Relaxed surfaces of Mn2CoAl (F-43m)

Miller indices refer to the conventional cell with roughly a = 5.7 Å. A slab's termination, or an adsorbate's site, needn't be the most stable one. Unless it was free, the lattice is the bulk crystal's, which may come from another functional.

A (110) slab with S added as an adsorbate (Al10Co10Mn20S, net moment 13.6 μB), relaxed in RPBE with the first 24 atoms held:
41
Lattice="4.105 5.8053 0 -4.105 5.8053 0 0 0 22.49" pbc="T T F"
Al -2.052 4.279 5.732
Al 2.052 4.279 5.732
Mn 0 0.016 5.835
Mn 0 5.822 5.835
Co 0 2.938 5.946
Mn -2.052 7.281 5.896
Mn 2.052 7.281 5.896
Co 0 8.743 5.946
Mn -2.052 2.923 7.925
Mn 2.052 2.923 7.925
Mn 0 4.35 7.944
Co -2.052 5.789 7.909
Co 2.052 5.789 7.909
Mn 0 10.155 7.944
Al 0 1.451 7.961
Al 0 7.257 7.961
Co 0 2.907 9.995
Al -2.052 4.364 9.995
Al 2.052 4.364 9.995
Mn 0 5.8 9.995
Mn -2.052 7.245 9.995
Mn 2.052 7.245 9.995
Co 0 8.713 9.995
Mn 0 11.606 9.995
Al 0 1.432 12.002
Mn 0 4.404 12.026
Al 0 7.26 12.025
Mn -0.001 10.138 12.023
Mn -2.031 2.908 12.081
Mn 2.029 2.908 12.081
Co -2.065 5.81 12.102
Co 2.064 5.809 12.101
Co -0.006 2.93 13.979
Co -0.005 8.734 14.033
Mn -0.005 11.54 14.092
Al -2.038 4.288 14.214
Al 2.028 4.287 14.216
Mn -0.005 5.893 14.166
Mn -2.088 7.261 14.244
Mn 2.08 7.259 14.243
S -0.006 1.534 15.695
